Relaxed point defects in W3Mo (Fm-3m)

Each is one defect in a periodic cell, named by the atoms that it adds and removes. Nearby atoms may have rearranged, and its site needn't be the most stable one. Unless it was free, the lattice is the bulk crystal's, which may come from another functional.

Cu in place of one W atom (CuMo16W47), relaxed in r2SCAN:
64
Lattice="-6.3288 6.3288 -6.3288 6.3288 6.3288 -6.3288 6.3288 -6.3288 -6.3288" pbc="T T T"
Mo 6.327 6.327 -15.821
W 1.582 1.582 -14.2
W 4.748 4.748 -14.241
W 6.329 0.002 -12.656
W 3.169 3.169 -12.662
Mo 6.332 3.166 -12.659
W 9.493 3.163 -12.656
W 0.002 6.329 -12.656
Mo 3.166 6.332 -12.659
W 3.163 9.493 -12.656
W 1.582 -1.542 -11.075
W -1.542 1.582 -11.075
Cu 1.582 1.582 -11.075
W 4.707 1.582 -11.075
W 7.911 1.582 -11.075
W 1.582 4.707 -11.075
W 4.748 4.748 -11.077
W 1.582 7.911 -11.075
W 3.169 -0.005 -9.488
Mo 6.332 -0.001 -9.492
W 9.493 0.002 -9.495
W -0.005 3.169 -9.488
Mo 3.166 3.166 -9.492
W 6.329 3.163 -9.495
Mo 9.49 3.166 -9.492
Mo -0.001 6.332 -9.492
W 3.163 6.329 -9.495
Mo 6.328 6.328 -9.497
W 0.002 9.493 -9.495
Mo 3.166 9.49 -9.492
W 1.582 1.582 -7.951
W 1.584 -1.583 -7.91
W 4.748 -1.583 -7.91
W 7.913 -1.581 -7.912
W -1.583 1.584 -7.91
W 4.748 1.58 -7.91
W 7.911 1.582 -7.911
W -1.583 4.748 -7.91
W 1.58 4.748 -7.91
W 4.745 4.745 -7.912
W 7.909 4.746 -7.912
W -1.581 7.913 -7.912
W 1.582 7.911 -7.911
W 4.746 7.909 -7.912
Mo 6.327 -3.163 -6.33
W 0.002 0.002 -6.329
Mo 3.166 -0.001 -6.325
Mo -0.001 3.166 -6.325
W 3.163 3.163 -6.329
Mo 6.328 3.161 -6.33
Mo -3.163 6.327 -6.33
Mo 3.161 6.328 -6.33
W 6.324 6.324 -6.334
W 1.582 -1.582 -4.747
W 4.746 -1.581 -4.745
W -1.582 1.582 -4.747
W 1.582 1.582 -4.747
W 4.747 1.582 -4.747
W -1.581 4.746 -4.745
W 1.582 4.747 -4.747
W 4.746 4.746 -4.748
W 3.163 0.002 -3.165
W 0.002 3.163 -3.165
Mo 3.166 3.166 -3.168

Cu in place of one Mo atom (CuMo15W48), relaxed in r2SCAN:
64
Lattice="-6.3288 6.3288 -6.3288 6.3288 6.3288 -6.3288 6.3288 -6.3288 -6.3288" pbc="T T T"
W 4.747 4.747 -17.402
Mo 6.328 6.328 -15.822
W 7.911 1.585 -14.24
W 4.747 4.747 -14.242
W 7.911 4.744 -14.24
W 1.585 7.911 -14.24
W 4.744 7.911 -14.24
Mo 9.493 0.001 -12.656
Mo 6.33 3.164 -12.659
Mo 3.164 6.33 -12.659
Mo 0.001 9.493 -12.656
W 3.164 3.164 -12.618
W 7.911 -1.582 -11.073
W 1.579 1.579 -11.079
W 4.75 1.579 -11.079
W 7.913 1.582 -11.076
W 11.073 1.582 -11.076
W 1.579 4.75 -11.079
W 4.75 4.75 -11.079
W -1.582 7.911 -11.073
W 1.582 7.913 -11.076
W 1.582 11.073 -11.076
W 3.164 0.039 -9.493
Mo 6.33 -0.001 -9.493
W 9.493 0 -9.493
W 0.039 3.164 -9.493
Cu 3.164 3.164 -9.493
W 6.29 3.164 -9.493
Mo -0.001 6.33 -9.493
W 3.164 6.29 -9.493
W 0 9.493 -9.493
W 4.747 -4.744 -7.911
W 4.747 -1.585 -7.911
W 7.911 -1.582 -7.913
W 1.579 1.579 -7.908
W 4.75 1.579 -7.908
W -4.744 4.747 -7.911
W -1.585 4.747 -7.911
W 1.579 4.75 -7.908
W 4.75 4.75 -7.908
W -1.582 7.911 -7.913
W 3.164 3.164 -6.368
W 3.164 -3.164 -6.329
Mo 6.328 -3.164 -6.33
W 0 0 -6.329
Mo 3.164 -0.001 -6.328
W 6.329 0 -6.329
W -3.164 3.164 -6.329
Mo -0.001 3.164 -6.328
Mo -3.164 6.328 -6.33
W 0 6.329 -6.329
W 1.585 -1.582 -4.747
W 4.744 -1.582 -4.747
W -1.582 1.585 -4.747
W 1.582 1.582 -4.744
W -1.582 4.744 -4.747
Mo 3.164 -3.164 -3.164
Mo 0.001 0.001 -3.164
W 3.164 0 -3.164
Mo -3.164 3.164 -3.164
W 0 3.164 -3.164
Mo 3.164 3.164 -3.164
W 1.582 1.582 -1.585
W 0 0 0

Ni in place of one W atom (Mo16NiW47), relaxed in r2SCAN:
64
Lattice="-6.3288 6.3288 -6.3288 6.3288 6.3288 -6.3288 6.3288 -6.3288 -6.3288" pbc="T T T"
W 1.582 1.582 -14.201
W 4.745 1.583 -14.238
W 1.583 4.745 -14.238
W 4.746 4.746 -14.239
W 0.004 0.004 -12.654
Mo 3.161 0.003 -12.655
W 6.328 0.001 -12.656
Mo 0.003 3.161 -12.655
W 3.161 3.161 -12.654
Mo 6.33 3.165 -12.658
W 0.001 6.328 -12.656
Mo 3.165 6.33 -12.658
W 4.745 -1.58 -11.074
W 1.582 -1.543 -11.075
W -1.543 1.582 -11.075
Ni 1.582 1.582 -11.075
W 4.708 1.582 -11.075
W 7.911 1.582 -11.075
W -1.58 4.745 -11.074
W 1.582 4.708 -11.075
W 4.745 4.745 -11.077
W 1.582 7.911 -11.075
Mo 0.003 0.003 -9.496
W 3.161 0.004 -9.497
Mo 6.33 0 -9.493
W 9.494 0.001 -9.495
W 0.004 3.161 -9.497
Mo 3.161 3.161 -9.496
W 6.328 3.163 -9.495
Mo 0 6.33 -9.493
W 3.163 6.328 -9.495
W 0.001 9.494 -9.495
W 1.583 -1.58 -7.913
W 4.746 -1.582 -7.912
W -1.58 1.583 -7.913
W 1.582 1.582 -7.95
W 4.745 1.581 -7.913
W 7.911 1.582 -7.911
W -1.582 4.746 -7.912
W 1.581 4.745 -7.913
W 4.747 4.747 -7.911
W 1.582 7.911 -7.911
W 3.165 -3.166 -6.327
W 0.001 0.001 -6.329
Mo 3.165 0 -6.328
W -3.166 3.165 -6.327
Mo 0 3.165 -6.328
W 3.163 3.163 -6.329
Mo 6.328 3.163 -6.329
Mo 3.163 6.328 -6.329
W 1.582 -1.582 -4.747
W -1.582 1.582 -4.747
W 1.582 1.582 -4.747
W 4.747 1.582 -4.747
W 1.582 4.747 -4.747
W 4.748 4.748 -4.748
Mo 3.163 -3.164 -3.164
Mo 0 0 -3.166
W 3.163 0.001 -3.164
Mo -3.164 3.163 -3.164
W 0.001 3.163 -3.164
Mo 3.165 3.165 -3.166
W 1.581 -1.58 -1.58
W -1.58 1.581 -1.58

Ni in place of one Mo atom (Mo15NiW48), relaxed in r2SCAN:
64
Lattice="-6.3288 6.3288 -6.3288 6.3288 6.3288 -6.3288 6.3288 -6.3288 -6.3288" pbc="T T T"
W 4.747 4.747 -14.24
Mo 3.164 0.001 -12.657
Mo 0.001 3.164 -12.657
Mo 6.328 3.164 -12.657
Mo 3.164 6.328 -12.657
W 3.164 3.164 -12.62
W 1.587 1.587 -11.071
W 4.742 1.587 -11.071
W 7.911 1.582 -11.075
W 1.587 4.742 -11.071
W 4.742 4.742 -11.071
W 1.582 7.911 -11.075
Mo 0.001 0.001 -9.493
W 3.164 0.038 -9.493
Mo 6.328 0.001 -9.493
W 9.493 0 -9.493
W 0.038 3.164 -9.493
Ni 3.164 3.164 -9.493
W 6.291 3.164 -9.493
Mo 0.001 6.328 -9.493
W 3.164 6.291 -9.493
Mo 6.328 6.328 -9.493
W 0 9.493 -9.493
W 1.582 -1.582 -7.911
W 4.747 -1.582 -7.911
W 7.911 -1.582 -7.911
W -1.582 1.582 -7.911
W 1.587 1.587 -7.915
W 4.742 1.587 -7.915
W 7.911 1.582 -7.911
W -1.582 4.747 -7.911
W 1.587 4.742 -7.915
W 4.742 4.742 -7.915
W -1.582 7.911 -7.911
W 1.582 7.911 -7.911
W 3.164 3.164 -6.366
W 3.164 -3.164 -6.329
W 0 0 -6.329
Mo 3.164 0.001 -6.33
W 6.329 0 -6.329
W -3.164 3.164 -6.329
Mo 0.001 3.164 -6.33
Mo 6.328 3.164 -6.33
W 0 6.329 -6.329
Mo 3.164 6.328 -6.33
W 4.746 -4.747 -4.747
W 1.582 -1.582 -4.747
W 4.746 -1.582 -4.747
W -1.582 1.582 -4.747
W 1.582 1.582 -4.746
W 4.747 1.582 -4.746
W -4.747 4.746 -4.747
W -1.582 4.746 -4.747
W 1.582 4.747 -4.746
W 4.747 4.747 -4.746
Mo 3.164 -3.164 -3.164
W 3.164 0 -3.164
Mo -3.164 3.164 -3.164
W 0 3.164 -3.164
Mo 3.164 3.164 -3.164
W 1.582 -1.582 -1.582
W -1.582 1.582 -1.582
W 1.582 1.582 -1.582
W 0 0 0
